Relaxed structures: In0.6875Al0.3125As0.8125P0.1875/In0.625Al0.25Ga0.125As0.5P0.5 on InP(001)

Each layer is strained to the substrate's lattice, and an alloy is one quasirandom cell.

Bulk In0.625Al0.25Ga0.125As0.5P0.5, strained in its (001) plane (4 Al, 8 As, 2 Ga, 10 In and 8 P atoms), relaxed in r2SCAN+rVV10:
32
Lattice="8.3226 0 0 0 8.3226 0 0 0 11.4838" pbc="T T T"
In 8.275 4.168 0.725
Al 4.251 0.034 0.822
In 4.2 4.122 0.777
In 8.24 8.312 0.764
As 2.16 0.091 2.143
As 2.069 4.068 2.266
P 6.161 8.316 2.271
As 6.242 4.179 2.394
Ga 2.056 2.037 3.625
Al 6.264 2.001 3.595
In 2.11 6.282 3.682
Al 6.214 6.334 3.651
P 8.308 2.044 4.855
As 4.173 1.976 4.959
P 8.198 6.268 4.959
P 4.288 6.364 5.064
In 8.292 0.028 6.413
In 8.236 4.124 6.356
In 4.238 4.182 6.403
Ga 4.2 8.314 6.444
P 2.178 8.307 7.732
P 6.151 0.093 7.847
As 2.071 4.18 7.842
P 6.24 4.063 7.956
Al 6.208 2.045 9.227
In 2.126 2.002 9.28
In 2.076 6.326 9.329
In 6.245 6.271 9.285
As 8.205 2.053 10.647
As 4.295 1.965 10.771
P 8.308 6.262 10.766
As 4.176 6.352 10.892

A superlattice of the two layers (13 Al, 32 As, 3 Ga, 32 In and 16 P atoms), relaxed in r2SCAN:
96
Lattice="8.3226 0 0 0 8.3226 0 0 0 35.054" pbc="T T T"
Al 8.289 4.146 0.591
In 8.26 0.018 0.658
In 4.184 4.176 0.715
In 4.224 8.318 0.706
As 2.064 0.01 2.148
As 1.934 4.15 2.088
As 6.383 4.136 2.145
P 6.258 0.014 2.208
In 6.29 2.043 3.72
In 2.021 2.079 3.72
In 2.021 6.24 3.67
In 6.296 6.27 3.673
As 4.158 2.071 5.221
As 4.151 6.239 5.161
As 0.006 6.356 5.314
As 8.313 1.961 5.38
In 4.137 4.177 6.739
In 0.017 4.187 6.764
In 4.17 8.292 6.784
Al 8.292 8.285 6.823
P 6.338 8.208 8.197
As 6.23 4.272 8.266
As 1.972 8.31 8.287
As 2.087 4.169 8.359
In 6.288 2.033 9.608
Al 6.232 6.292 9.633
Al 2.045 2.067 9.652
Al 2.097 6.255 9.681
P 4.176 6.286 10.891
As 4.076 2.045 10.993
As 8.315 6.159 11.027
As 0.094 2.169 11.14
In 4.149 4.231 12.42
Al 0.016 4.198 12.538
In 4.179 8.257 12.513
In 8.309 8.291 12.565
As 6.303 4.185 13.924
As 2.025 4.199 13.98
P 6.227 8.302 14.007
As 2.1 8.296 14.073
In 6.227 2.056 15.462
In 6.227 6.27 15.524
In 2.104 2.098 15.568
In 2.102 6.232 15.634
As 4.21 1.986 17.129
As 8.285 2.094 17.053
As 8.291 6.233 17.107
As 4.199 6.337 17.193
Al 4.232 0.025 18.624
In 8.257 0.017 18.624
In 4.207 4.138 18.617
In 8.27 4.148 18.655
As 2.174 0.084 19.998
P 6.145 0 20.089
As 2.094 4.076 20.139
As 6.217 4.174 20.27
Al 6.251 1.991 21.444
Ga 2.07 2.035 21.479
In 2.117 6.285 21.547
Al 6.21 6.345 21.494
P 8.307 2.041 22.694
As 4.176 1.971 22.818
P 8.194 6.271 22.804
P 4.295 6.366 22.917
In 8.233 4.123 24.203
In 8.292 0.029 24.258
In 4.239 4.181 24.251
Ga 4.202 8.312 24.292
P 2.181 8.308 25.57
P 6.15 0.095 25.686
As 2.073 4.181 25.692
P 6.238 4.066 25.808
In 2.138 1.994 27.124
Al 6.205 2.04 27.067
In 6.238 6.283 27.131
In 2.085 6.336 27.172
As 8.207 2.031 28.466
As 4.304 1.945 28.624
P 8.309 6.283 28.59
As 4.177 6.367 28.753
In 8.279 4.165 29.983
In 4.204 4.117 30.088
In 8.235 8.314 30.098
Al 4.259 0.036 30.195
As 2.143 0.105 31.499
As 2.048 4.061 31.533
P 6.183 8.313 31.65
As 6.275 4.176 31.657
Al 6.294 2.051 32.917
Ga 2.01 2.079 32.953
In 2.075 6.249 32.97
Al 6.243 6.275 32.976
As 4.168 2.087 34.199
P 8.297 2.152 34.263
P 4.269 6.245 34.297
P 8.21 6.167 34.338
